Relaxed structures from a DFT study of these cases:
- W on In's site with added H near the interface of amorphous HfO2 on amorphous In3GaZn2O8
- W on In's site near the interface of amorphous HfO2 on amorphous In3GaZn2O8

They can include metastable forms and reference structures, such as a clean host or a free molecule. Learned potentials proposed many of the starting structures, and made any amorphous part.

A periodic cell (Ga10Hf40In29O160WZn20, charge +3), relaxed in r2SCAN:
260
Lattice="11 0 0 0 11 0 0 0 26.6804" pbc="T T T"
O 4.357 5.747 0.34
In 1.733 9.253 0.271
O 5.087 0.02 0.536
O 3.481 8.264 0.748
Ga 0.827 4.092 0.754
O 10.511 5.405 0.928
In 9.629 1.834 0.962
Zn 5.091 1.893 1.075
O 0.42 7.787 1.15
O 6.997 5.306 1.444
Zn 6.919 7.399 1.427
O 7.423 9.655 1.492
O 8.864 7.349 1.617
In 9.621 9.397 1.807
O 0.588 2.614 1.926
O 0.708 10.209 1.923
In 1.889 0.947 1.968
O 1.945 5.055 1.991
In 4.878 9.506 1.966
In 3.663 6.514 2.12
Zn 7.222 0.428 2.251
In 8.884 5.257 2.332
O 3.575 2.156 2.384
Ga 0.737 6.454 2.423
O 9.235 0.407 2.5
Zn 5.926 4.123 2.476
O 6.394 2.267 2.559
O 9.13 3.191 2.764
O 5.4 7.609 2.776
O 3.147 10.417 2.945
Zn 3.017 3.79 3.23
O 2.124 7.314 3.345
O 4.587 5.018 3.495
O 5.81 10.701 3.558
O 10.52 5.891 3.683
In 1.567 9.243 3.702
Zn 4.292 0.892 3.776
O 10.292 9.079 3.923
Zn 7.757 2.404 3.972
In 10.987 3.378 3.951
O 7.899 5.609 4.241
O 0.683 1.262 4.267
In 9.963 0.109 4.525
In 5.8 6.572 4.639
In 9.264 7.362 4.658
O 1.875 3.838 4.773
O 7.314 8.068 4.939
O 8.037 0.679 4.975
In 6.672 9.931 5.309
O 3.541 1.345 5.453
O 9.796 3.64 5.625
O 7.068 3.068 5.703
O 3.884 6.896 5.719
Ga 8.096 4.624 5.835
O 1.886 9.281 5.78
In 2.661 5.221 6.081
In 1.585 1.199 6.172
O 6.32 5.482 6.342
O 4.792 9.674 6.397
Ga 3.379 8.449 6.534
O 10.726 0.015 6.56
O 9.914 7.899 6.585
Ga 4.304 0.41 6.835
Zn 5.495 3.569 6.833
Zn 0.339 9.15 6.95
In 7.672 1.407 6.976
O 7.534 10.323 7.199
O 1.014 5.488 7.299
O 5.597 1.558 7.406
O 3.811 4.211 7.464
O 8.8 5.235 7.486
In 10.61 3.943 7.603
O 2.798 0.315 7.881
O 0.9 2.245 7.905
Ga 9.155 6.964 7.918
O 9.152 2.313 8.079
Zn 6.304 6.082 8.107
O 2.826 8.078 8.308
In 10.43 0.609 8.562
Zn 1.52 6.613 8.738
O 6.316 4.148 8.84
O 7.57 7.496 8.815
O 0.568 9.684 8.94
In 7.083 9.63 9.053
Zn 2.183 1.939 9.318
O 10.495 6.979 9.257
Zn 5.451 1.311 9.395
In 2.805 9.867 9.45
In 4.259 4.45 9.505
O 7.324 1.262 9.613
In 8.059 3.435 9.64
O 5.151 10.341 9.64
O 5.134 6.463 9.728
O 10.085 4.261 9.785
O 9.047 10.009 9.799
O 4.019 2.427 9.873
Ga 10.428 8.733 10.056
O 2.537 5.655 10.182
O 10.481 1.105 10.556
O 2.342 0.444 10.702
Ga 9.861 5.902 10.794
In 6.795 6.925 10.914
O 1.652 2.918 11.129
In 3.622 7.179 11.088
In 8.5 0.712 11.195
O 8.07 5.39 11.218
O 1.255 7.917 11.177
O 6.786 8.977 11.315
O 9.546 7.762 11.42
O 3.604 9.152 11.43
In 10.614 2.99 11.575
Ga 5.219 10.085 11.608
O 8.492 2.789 11.668
Zn 0.883 0.416 11.934
In 3.578 1.898 11.909
O 4.031 4.083 12.021
In 2.005 4.725 12.065
O 5.438 0.878 12.23
O 10.862 5.169 12.202
O 5.256 6.732 12.516
O 0.042 9.741 12.685
In 8.523 8.913 12.753
Zn 8.011 4.21 12.9
W 1.014 8.252 12.949
O 8.046 10.883 13.009
O 10.758 1.492 13.155
Ga 4.959 5.042 13.246
O 2.357 6.566 13.18
O 2.551 0.929 13.492
O 5.221 9.822 13.638
O 6.359 4.046 13.792
O 1.255 3.763 13.896
O 10.8 7.321 13.87
O 7.653 7.622 14.026
Zn 5.771 7.96 14.04
Hf 6.281 0.476 14.281
O 2.231 8.767 14.252
Zn 3.397 10.382 14.337
O 9.185 4.442 14.397
Hf 10.996 5.29 14.38
Zn 9.7 0.693 14.667
Hf 1.14 1.876 14.752
O 4.255 5.282 14.956
O 5.096 1.932 15.107
Hf 3.03 6.914 15.265
O 8.004 0.416 15.424
O 0.414 10.907 15.408
Zn 8.286 6.758 15.597
O 10.419 2.423 15.678
O 4.744 7.968 15.667
Hf 5.758 3.9 15.807
O 1.491 5.702 15.806
O 5.722 10.743 16.142
O 2.413 2.324 16.247
O 9.985 5.93 16.168
O 3.004 10.653 16.245
O 7.409 2.794 16.375
O 6.903 5.466 16.355
Hf 9.187 3.829 16.469
Hf 1.218 9.767 16.835
Hf 4.236 1.171 16.883
O 2.194 7.861 16.945
O 7.579 7.973 17.035
Hf 5.732 8.941 17.201
O 4.566 3.418 17.34
Hf 7.757 0.94 17.363
O 10.667 8.29 17.404
O 0.095 4.134 17.584
Hf 0.575 6.407 17.585
O 9.459 10.735 17.715
Hf 1.992 3.355 17.906
O 9.186 2.152 18.237
O 8.614 4.728 18.195
O 5.889 1.294 18.304
Hf 7.048 6.05 18.344
O 5.25 7.427 18.444
Hf 8.966 8.849 18.4
O 4.449 9.953 18.526
O 7.162 10.065 18.498
O 1.241 10.715 18.559
O 3.309 1.895 18.694
O 2.149 5.234 18.676
O 0.846 2.196 19.135
Hf 10.429 0.633 19.3
O 5.952 4.819 19.298
Hf 10.044 3.751 19.449
Hf 5.194 3.023 19.459
O 10.681 5.957 19.474
O 8.286 7.224 19.506
Hf 3.707 8.237 19.588
O 1.594 7.823 19.759
O 9.991 9.516 20.031
Hf 5.886 10.787 20.055
Hf 2.459 0.75 20.171
O 6.801 2.424 20.482
Hf 1.538 5.849 20.623
O 9.77 2.03 20.721
O 8.673 4.567 20.709
O 3.663 6.557 20.676
O 4.485 1.085 20.754
O 2.711 9.816 20.842
O 0.454 4.069 21.038
O 5.064 9.086 20.954
O 0.579 0.256 21.052
O 4.295 3.722 21.163
Hf 9.292 6.397 21.156
Hf 0.698 9.127 21.23
O 7.332 10.675 21.369
O 2.263 2.001 21.767
O 0.118 7.043 21.85
Hf 7.494 3.48 21.971
Hf 0.266 2.216 22.129
O 8.026 7.652 22.1
Hf 4.409 5.52 22.272
O 6.429 5.211 22.397
O 2.251 5.668 22.527
Hf 4.142 2.195 22.69
Hf 3.881 9.193 22.697
Hf 8.207 9.561 22.684
O 10.219 9.425 22.82
O 1.954 8.598 22.868
O 8.898 5.419 23.078
O 4.193 0.091 23.158
O 6.197 2.38 23.247
O 8.914 2.649 23.272
O 4.792 7.408 23.295
O 0.58 0.718 23.744
O 4.028 4.078 23.651
O 0.442 3.305 23.844
Hf 7.284 6.605 23.816
Hf 1.357 6.874 23.843
O 7.286 8.668 24.283
O 8.618 10.951 24.271
O 3.215 1.881 24.602
Hf 9.717 4.25 24.567
Hf 7.524 1.731 24.691
Hf 10.508 10.271 24.718
O 6.139 0.214 24.938
O 10.946 5.93 24.933
O 3.753 9.236 24.893
O 5.769 5.82 25
O 2.812 6.318 25.061
Hf 4.135 0.166 25.302
Hf 1.168 1.921 25.287
O 0.583 8.519 25.263
O 8.042 3.531 25.496
O 8.426 6.26 25.505
Hf 3.855 4.317 25.624
Hf 4.498 7.39 25.608
Hf 7.283 9.909 26.093
O 10.853 0.581 26.231
O 10.592 3.139 26.214
O 9.291 9.165 26.238
O 5.311 3.153 26.346
O 2.168 3.522 26.313
Zn 6.758 4.706 26.313
Hf 10.045 7.134 26.373
O 2.388 0.319 26.529
O 6.045 8.304 26.577
O 7.92 0.982 26.668

A periodic cell (Ga10Hf40In29O160WZn20, charge +3), relaxed in r2SCAN:
260
Lattice="11 0 0 0 11 0 0 0 26.6804" pbc="T T T"
O 4.347 5.734 0.33
In 1.733 9.249 0.279
O 5.085 0.006 0.544
O 3.477 8.25 0.746
Ga 0.825 4.076 0.761
O 10.51 5.392 0.924
In 9.627 1.817 0.959
Zn 5.061 1.884 1.069
O 0.423 7.766 1.147
O 6.977 5.292 1.441
Zn 6.915 7.396 1.444
O 7.434 9.631 1.49
O 8.863 7.33 1.639
In 9.627 9.385 1.81
O 0.567 2.605 1.932
O 0.711 10.185 1.939
In 1.867 0.934 1.998
O 1.934 5.02 2.027
In 4.859 9.484 1.969
In 3.657 6.486 2.113
Zn 7.211 0.404 2.231
In 8.868 5.232 2.311
O 3.55 2.15 2.387
Ga 0.731 6.436 2.425
O 9.229 0.394 2.505
Zn 5.915 4.099 2.474
O 6.359 2.235 2.567
O 9.101 3.17 2.763
O 5.384 7.585 2.79
O 3.139 10.401 2.97
Zn 2.994 3.765 3.283
O 2.123 7.292 3.342
O 4.57 4.988 3.5
O 5.807 10.666 3.556
O 10.517 5.837 3.681
In 1.579 9.215 3.742
Zn 4.313 0.89 3.756
In 10.948 3.39 3.948
O 10.297 9.057 3.926
Zn 7.739 2.347 3.964
O 0.67 1.262 4.249
O 7.885 5.575 4.228
In 9.962 0.093 4.529
In 9.243 7.332 4.629
In 5.777 6.525 4.654
O 1.846 3.752 4.852
O 8.024 0.622 4.981
O 7.289 8.019 4.955
In 6.642 9.882 5.317
O 3.541 1.37 5.417
O 9.763 3.591 5.646
O 7.035 3.01 5.684
Ga 8.058 4.578 5.816
O 3.876 6.827 5.786
O 1.885 9.134 5.832
In 1.565 1.389 6.15
In 2.638 5.167 6.152
O 6.295 5.411 6.343
O 4.745 9.653 6.401
O 9.907 7.901 6.534
O 10.733 0.05 6.555
Ga 3.396 8.382 6.596
Ga 4.244 0.396 6.797
Zn 5.467 3.51 6.829
Zn 0.294 9.175 6.909
In 7.62 1.358 6.964
O 7.449 10.28 7.222
O 0.981 5.477 7.335
O 5.554 1.491 7.439
O 8.759 5.266 7.446
O 3.785 4.12 7.501
In 10.526 3.947 7.636
O 2.708 0.386 7.804
O 0.836 2.285 7.936
Ga 9.127 7.007 7.874
O 9.051 2.251 8.132
Zn 6.5 5.976 8.124
O 2.942 8.043 8.469
In 10.378 0.577 8.572
O 6.348 3.99 8.784
Zn 1.449 6.576 8.808
O 7.597 7.529 8.8
O 0.542 9.625 8.909
In 7.017 9.68 9.117
O 10.442 6.933 9.23
Zn 2.134 2.03 9.35
Zn 5.373 1.224 9.418
In 2.644 9.985 9.367
In 4.353 4.408 9.521
O 7.227 0.974 9.71
In 8.016 3.315 9.731
O 5.385 6.332 9.726
O 9.081 9.991 9.732
O 4.806 10.281 9.718
O 10.031 4.2 9.781
O 4.003 2.413 9.899
O 2.665 5.688 10.129
Ga 10.367 8.671 10.052
In 3.843 7.377 10.526
O 10.463 1.095 10.568
O 2.332 0.48 10.727
Ga 9.809 5.86 10.759
In 7.005 7.052 11.049
O 1.139 7.766 10.996
O 1.631 2.96 11.126
O 6.555 9.057 11.143
O 8.035 5.293 11.193
In 8.521 0.543 11.268
O 9.279 7.723 11.334
In 10.589 2.988 11.602
O 8.453 2.667 11.717
O 3.244 8.983 11.678
Ga 5.051 10.089 11.656
Zn 0.88 0.44 11.946
In 3.588 1.957 11.945
O 4.038 4.114 12.021
In 2.026 4.798 11.971
O 10.873 5.195 12.13
O 5.418 0.879 12.247
O 5.255 6.83 12.438
O 0.225 9.673 12.562
W 1.431 8.286 12.714
Zn 8.056 4.19 12.913
In 9.161 8.781 13.142
O 8.17 10.635 13.068
O 10.766 1.494 13.164
Ga 4.986 5.154 13.18
O 2.148 6.527 13.263
O 2.563 0.999 13.516
O 5.177 9.828 13.608
O 10.913 7.55 13.707
O 6.378 4.148 13.762
O 1.236 3.856 13.879
O 7.72 7.599 13.962
Zn 5.84 8.008 13.973
Hf 6.317 0.443 14.26
O 9.292 4.532 14.343
Hf 0.086 5.521 14.31
O 2.446 8.766 14.253
Zn 3.401 10.464 14.39
Zn 9.747 0.675 14.718
Hf 1.144 2.001 14.72
O 4.268 5.344 14.9
O 5.177 1.951 15.082
Hf 3.097 7.005 15.304
O 8.014 0.487 15.418
O 0.455 10.898 15.377
Zn 8.256 6.755 15.587
O 10.415 2.395 15.693
O 4.864 7.972 15.662
Hf 5.784 3.95 15.759
O 1.526 5.799 15.813
O 10.034 6.028 16.109
O 5.715 10.735 16.092
O 2.435 2.371 16.223
O 7.471 2.885 16.349
O 3.025 10.712 16.288
Hf 9.269 3.904 16.391
O 6.877 5.53 16.355
Hf 1.247 9.813 16.841
Hf 4.277 1.226 16.855
O 2.281 7.918 17
O 7.631 8.014 17.025
Hf 5.782 8.968 17.2
O 4.594 3.453 17.305
Hf 7.802 1.025 17.355
O 10.715 8.335 17.407
O 0.129 4.177 17.541
Hf 0.61 6.454 17.583
O 9.496 10.781 17.696
Hf 2.022 3.388 17.893
O 8.664 4.782 18.13
O 5.92 1.333 18.264
O 9.207 2.19 18.263
Hf 7.082 6.074 18.343
O 5.29 7.451 18.444
Hf 8.998 8.894 18.388
O 4.494 9.973 18.532
O 7.202 10.116 18.487
O 1.26 10.764 18.564
O 3.337 1.928 18.679
O 2.174 5.26 18.674
O 0.863 2.245 19.124
Hf 10.448 0.671 19.302
O 5.992 4.833 19.292
Hf 5.221 3.046 19.442
Hf 10.068 3.789 19.421
O 10.702 5.974 19.462
O 8.322 7.263 19.499
Hf 3.726 8.258 19.563
O 1.603 7.844 19.754
O 10.015 9.56 20.023
Hf 5.912 10.806 20.046
Hf 2.483 0.774 20.157
O 6.817 2.421 20.471
Hf 1.555 5.873 20.618
O 4.504 1.098 20.742
O 9.789 2.069 20.727
O 8.666 4.591 20.662
O 3.681 6.584 20.669
O 2.727 9.836 20.829
O 5.082 9.105 20.948
O 0.46 4.102 21.038
O 0.602 0.288 21.05
O 4.317 3.734 21.147
Hf 9.31 6.407 21.144
Hf 0.716 9.153 21.222
O 7.344 10.676 21.377
O 2.286 2.026 21.758
O 0.131 7.06 21.843
Hf 7.529 3.481 21.956
Hf 0.29 2.244 22.123
O 8.042 7.647 22.102
Hf 4.425 5.527 22.256
O 6.444 5.203 22.393
O 2.269 5.683 22.518
Hf 4.161 2.203 22.682
Hf 3.898 9.199 22.683
Hf 8.215 9.558 22.687
O 10.229 9.435 22.814
O 1.969 8.61 22.859
O 8.909 5.399 23.059
O 4.195 0.1 23.155
O 6.217 2.382 23.235
O 8.925 2.646 23.279
O 4.809 7.409 23.288
O 4.04 4.083 23.637
O 0.589 0.722 23.746
O 0.454 3.312 23.849
Hf 7.295 6.592 23.808
Hf 1.366 6.884 23.832
O 7.295 8.656 24.287
O 8.623 10.942 24.278
O 3.227 1.892 24.605
Hf 9.72 4.249 24.571
Hf 7.529 1.727 24.687
Hf 10.519 10.271 24.714
O 6.142 0.21 24.941
O 10.955 5.935 24.923
O 3.77 9.234 24.886
O 5.778 5.817 24.998
O 2.817 6.318 25.051
Hf 4.138 0.165 25.301
Hf 1.174 1.917 25.29
O 0.594 8.52 25.262
O 8.045 3.52 25.504
O 8.442 6.236 25.495
Hf 3.85 4.306 25.61
Hf 4.503 7.384 25.599
Hf 7.287 9.894 26.09
O 10.859 0.57 26.236
O 10.592 3.126 26.212
O 9.297 9.149 26.239
O 5.305 3.145 26.345
O 2.166 3.524 26.316
Zn 6.749 4.692 26.308
Hf 10.055 7.126 26.366
O 2.393 0.317 26.535
O 6.045 8.293 26.584
O 7.919 0.968 26.674

A periodic cell (Ga10Hf40In29O160WZn20, charge +3), relaxed in r2SCAN:
260
Lattice="11 0 0 0 11 0 0 0 26.6804" pbc="T T T"
O 7.901 0.97 0.002
In 1.718 9.245 0.247
O 4.349 5.733 0.351
O 5.066 0.006 0.513
Ga 0.838 4.076 0.74
O 3.456 8.256 0.753
In 9.639 1.824 0.937
O 10.509 5.395 0.93
Zn 5.056 1.875 1.035
O 0.395 7.789 1.159
Zn 6.915 7.399 1.434
O 6.991 5.301 1.451
O 7.411 9.638 1.489
O 8.853 7.336 1.724
In 9.616 9.391 1.784
In 1.894 0.954 1.923
O 0.579 2.614 1.929
In 4.871 9.496 1.944
O 0.702 10.22 1.906
O 1.943 5.042 1.992
In 3.65 6.512 2.119
Zn 7.206 0.438 2.183
In 8.871 5.221 2.33
O 3.565 2.167 2.382
Zn 5.861 4.115 2.409
Ga 0.722 6.433 2.413
O 9.227 0.403 2.465
O 6.373 2.27 2.518
O 9.134 3.179 2.815
O 5.385 7.602 2.787
O 3.138 10.424 2.931
Zn 2.997 3.788 3.254
O 2.101 7.299 3.355
O 4.584 5.011 3.516
O 5.794 10.706 3.536
O 10.523 5.825 3.684
In 1.559 9.239 3.663
Zn 4.271 0.89 3.771
Zn 7.692 2.419 3.939
O 10.288 9.091 3.918
In 10.985 3.415 3.985
O 0.673 1.305 4.276
O 7.911 5.578 4.293
In 9.957 0.139 4.467
In 5.812 6.534 4.636
In 9.234 7.359 4.57
O 1.879 3.878 4.819
O 8.012 0.673 4.917
O 7.291 8.049 4.951
In 6.633 9.915 5.28
O 3.538 1.376 5.456
O 7.056 3.09 5.702
O 9.812 3.596 5.734
O 3.924 6.923 5.739
O 1.868 9.338 5.753
Ga 8.124 4.606 5.891
In 2.717 5.237 6.126
In 1.565 1.157 6.169
O 6.356 5.498 6.429
O 4.77 9.713 6.413
O 10.652 0.035 6.529
O 9.941 7.766 6.508
Ga 3.356 8.487 6.508
Ga 4.317 0.463 6.842
Zn 0.247 9.141 6.835
In 7.699 1.397 6.869
Zn 5.524 3.613 6.935
O 7.475 10.324 7.184
O 5.642 1.558 7.422
O 1.091 5.504 7.368
In 10.709 3.97 7.639
O 3.88 4.347 7.59
O 8.791 5.128 7.619
O 2.8 0.398 7.869
O 0.84 2.21 7.923
Ga 9.199 6.908 7.899
Zn 6.171 6.349 8.047
O 2.833 8.103 8.276
O 8.892 2.112 8.364
In 10.41 0.579 8.584
O 7.643 7.505 8.73
Zn 1.575 6.654 8.807
O 0.516 9.654 8.796
O 6.257 3.756 8.998
In 7.211 9.577 9.057
O 10.527 6.98 9.237
In 2.561 9.943 9.35
Zn 5.698 1.841 9.375
Zn 2.149 1.996 9.369
In 8.194 3.763 9.602
In 4.277 4.545 9.678
O 9.154 10.068 9.729
O 10.249 4.291 9.769
O 5.372 6.425 9.771
O 3.986 2.464 9.894
O 6.68 0.396 10.096
Ga 10.443 8.72 10.072
O 2.689 5.988 10.33
O 4.433 9.539 10.259
O 10.523 1.106 10.595
O 2.277 0.45 10.732
Ga 9.954 5.976 10.824
In 3.945 7.613 10.906
O 1.698 3.05 11.117
O 8.158 5.341 11.148
In 7.05 7.035 11.075
O 0.987 8.115 11.138
O 6.821 9.038 11.139
In 8.524 0.677 11.174
O 9.289 7.767 11.309
O 8.461 2.76 11.525
Ga 5.573 10.403 11.527
In 10.65 3.018 11.577
In 3.551 1.962 11.933
Zn 0.872 0.408 12.044
O 4.059 4.192 12.007
In 2.045 4.874 12.08
O 10.899 5.196 12.187
O 5.449 1.112 12.345
O 5.287 6.866 12.462
O 2.992 8.824 12.536
Zn 8.091 4.146 12.895
O 0.077 9.788 12.913
W 1.26 8.345 12.971
O 8.051 10.773 12.959
In 9.032 8.893 13.084
O 10.766 1.606 13.177
Ga 4.992 5.188 13.225
O 2.527 0.959 13.49
O 2.018 6.548 13.459
O 5.287 9.927 13.502
O 6.403 4.182 13.738
O 10.699 7.472 13.775
O 1.309 3.904 13.922
O 7.685 7.627 13.927
Zn 5.834 8.109 13.965
Zn 3.394 10.303 14.237
Hf 6.345 0.528 14.268
O 9.252 4.581 14.354
Hf 0.081 5.527 14.413
Zn 9.773 0.829 14.735
Hf 1.2 2.037 14.743
O 1.955 8.73 14.825
O 4.281 5.391 14.932
O 5.143 1.996 15.089
O 8.076 0.462 15.386
O 0.463 0.078 15.465
Zn 8.273 6.751 15.528
Hf 3.058 7.015 15.474
O 4.801 8.1 15.594
O 10.47 2.535 15.686
Hf 5.793 3.943 15.754
O 1.504 5.811 15.976
O 5.802 10.799 16.119
O 2.473 2.426 16.244
O 9.998 5.994 16.206
O 3.094 10.732 16.171
O 7.462 2.836 16.308
O 6.941 5.49 16.349
Hf 9.221 3.929 16.436
Hf 1.312 9.813 16.702
Hf 4.284 1.239 16.846
O 7.62 8.006 16.976
Hf 5.774 8.984 17.182
Hf 7.773 0.97 17.332
O 4.673 3.468 17.332
O 2.506 7.837 17.331
O 10.784 8.333 17.362
O 0.082 4.169 17.636
Hf 0.604 6.453 17.73
O 9.464 10.734 17.662
Hf 1.962 3.37 17.933
O 9.194 2.131 18.243
O 8.586 4.702 18.21
O 5.918 1.316 18.283
Hf 7.039 6.067 18.34
Hf 9.009 8.852 18.32
O 5.273 7.424 18.374
O 4.456 9.953 18.49
O 7.189 10.068 18.483
O 1.29 10.729 18.49
O 3.336 1.935 18.67
O 2.155 5.203 18.767
O 0.855 2.177 19.131
Hf 10.455 0.602 19.251
Hf 5.22 3.044 19.433
O 5.958 4.868 19.358
Hf 3.574 8.179 19.377
Hf 10.003 3.719 19.455
O 10.635 5.911 19.53
O 8.307 7.239 19.47
O 1.45 7.738 19.734
O 9.998 9.516 19.978
Hf 5.88 10.735 20.032
Hf 2.484 0.707 20.096
O 6.805 2.456 20.486
O 4.496 1.062 20.719
O 9.785 1.973 20.711
O 8.673 4.55 20.747
Hf 1.496 5.805 20.679
O 3.6 6.625 20.673
O 2.69 9.729 20.73
O 5.059 9.067 20.883
O 0.611 0.215 21.011
O 4.273 3.712 21.137
O 0.448 4.021 21.052
Hf 9.257 6.394 21.154
Hf 0.676 9.1 21.2
O 7.315 10.68 21.375
O 2.277 1.954 21.721
O 0.076 7.006 21.899
Hf 7.463 3.485 21.99
Hf 0.291 2.165 22.085
O 7.984 7.648 22.097
Hf 4.391 5.509 22.212
O 6.402 5.212 22.4
Hf 4.134 2.166 22.648
O 2.25 5.652 22.556
Hf 3.889 9.137 22.582
Hf 8.173 9.559 22.68
O 1.943 8.579 22.826
O 10.188 9.425 22.796
O 4.185 0.033 23.109
O 8.856 5.415 23.111
O 6.176 2.365 23.258
O 8.879 2.633 23.282
O 4.794 7.382 23.28
O 4.027 4.068 23.624
O 0.584 0.679 23.726
O 0.43 3.261 23.82
Hf 7.247 6.604 23.814
Hf 1.344 6.882 23.842
O 7.256 8.663 24.289
O 8.598 10.937 24.285
Hf 9.719 4.21 24.538
O 3.206 1.842 24.554
Hf 7.502 1.727 24.695
Hf 10.493 10.259 24.692
O 6.124 0.198 24.928
O 10.921 5.918 24.923
O 3.721 9.198 24.87
O 5.747 5.804 25.009
O 2.792 6.31 25.079
Hf 4.12 0.12 25.245
Hf 1.173 1.903 25.257
O 0.564 8.503 25.252
O 8.058 3.517 25.52
O 8.38 6.295 25.545
Hf 3.864 4.319 25.596
Hf 4.476 7.385 25.597
Hf 7.267 9.89 26.081
O 10.843 0.571 26.209
O 10.606 3.133 26.205
O 9.278 9.141 26.247
O 5.317 3.155 26.335
O 2.182 3.499 26.296
Zn 6.775 4.717 26.304
Hf 10.033 7.106 26.362
O 2.382 0.307 26.504
O 6.019 8.297 26.591
